Relaxed surfaces of NiWO4 (P2/c)

Miller indices refer to the conventional cell with roughly a = 4.6 Å, b = 5.7 Å, c = 4.9 Å, beta = 90.1°. A slab's termination, or an adsorbate's site, needn't be the most stable one. Unless it was free, the lattice is the bulk crystal's, which may come from another functional.

A (010) slab (8 Ni, 32 O and 8 W atoms), relaxed in HSE06+D4 with the first 30 atoms held:
48
Lattice="4.9005 0 0 -0.0272 9.16 0 0 0 24.6796" pbc="T T F"
O 2.786 1.126 6.119
O 4.551 3.454 6.119
O 2.772 5.706 6.119
O 4.538 8.034 6.119
Ni 1.218 2.29 6.504
Ni 1.205 6.87 6.504
W 3.675 0 7.179
W 3.662 4.58 7.179
O 0.311 1.038 7.656
O 2.126 3.542 7.656
O 0.297 5.618 7.656
O 2.112 8.122 7.656
O 2.776 1.002 8.867
O 4.561 3.578 8.867
O 2.762 5.582 8.867
O 4.548 8.158 8.867
W 1.225 0 9.296
W 1.211 4.58 9.296
Ni 3.669 2.29 10.19
Ni 3.655 6.87 10.19
O 0.463 1.188 10.412
O 1.973 3.392 10.412
O 0.45 5.768 10.412
O 1.96 7.972 10.412
O 2.914 1.188 11.768
O 4.423 3.392 11.768
O 2.9 5.768 11.768
O 4.41 7.972 11.768
Ni 1.218 2.29 11.99
Ni 1.205 6.87 11.99
W 3.675 0 12.862
W 3.662 4.58 12.862
O 0.312 0.992 13.303
O 2.125 3.588 13.303
O 0.298 5.572 13.303
O 2.111 8.168 13.303
O 2.751 1.031 14.505
O 4.586 3.549 14.505
O 2.737 5.611 14.505
O 4.573 8.129 14.505
W 1.225 0 14.988
W 1.212 4.58 14.988
Ni 3.669 2.29 15.636
Ni 3.655 6.87 15.636
O 0.349 1.117 16.043
O 2.088 3.463 16.043
O 0.335 5.697 16.043
O 2.074 8.043 16.043

A (010) slab with CO added as an adsorbate (1 C, 8 Ni, 33 O and 8 W atoms), relaxed in HSE06+D4 with the first 30 atoms held:
50
Lattice="4.9005 0 0 -0.0272 9.16 0 0 0 24.6796" pbc="T T F"
O 2.786 1.126 6.119
O 4.551 3.454 6.119
O 2.772 5.706 6.119
O 4.538 8.034 6.119
Ni 1.218 2.29 6.504
Ni 1.205 6.87 6.504
W 3.675 0 7.179
W 3.662 4.58 7.179
O 0.311 1.038 7.656
O 2.126 3.542 7.656
O 0.297 5.618 7.656
O 2.112 8.122 7.656
O 2.776 1.002 8.867
O 4.561 3.578 8.867
O 2.762 5.582 8.867
O 4.548 8.158 8.867
W 1.225 0 9.296
W 1.211 4.58 9.296
Ni 3.669 2.29 10.19
Ni 3.655 6.87 10.19
O 0.463 1.188 10.412
O 1.973 3.392 10.412
O 0.45 5.768 10.412
O 1.96 7.972 10.412
O 2.914 1.188 11.768
O 4.423 3.392 11.768
O 2.9 5.768 11.768
O 4.41 7.972 11.768
Ni 1.218 2.29 11.99
Ni 1.205 6.87 11.99
W 3.679 4.589 12.865
W 3.63 9.144 12.86
O 0.29 0.997 13.303
O 2.144 3.589 13.303
O 0.315 5.577 13.305
O 2.089 8.17 13.299
O 2.721 1.028 14.52
O 4.606 3.548 14.493
O 2.764 5.624 14.533
O 4.53 8.138 14.505
W 1.18 0.021 14.98
W 1.243 4.571 14.983
Ni 3.663 2.302 15.618
Ni 3.654 6.892 15.748
O 2.102 3.447 16.049
O 0.31 1.122 16.064
O 0.366 5.644 16.066
O 1.957 8.034 16.051
C 4.268 7.727 17.534
O 4.549 8.099 18.549
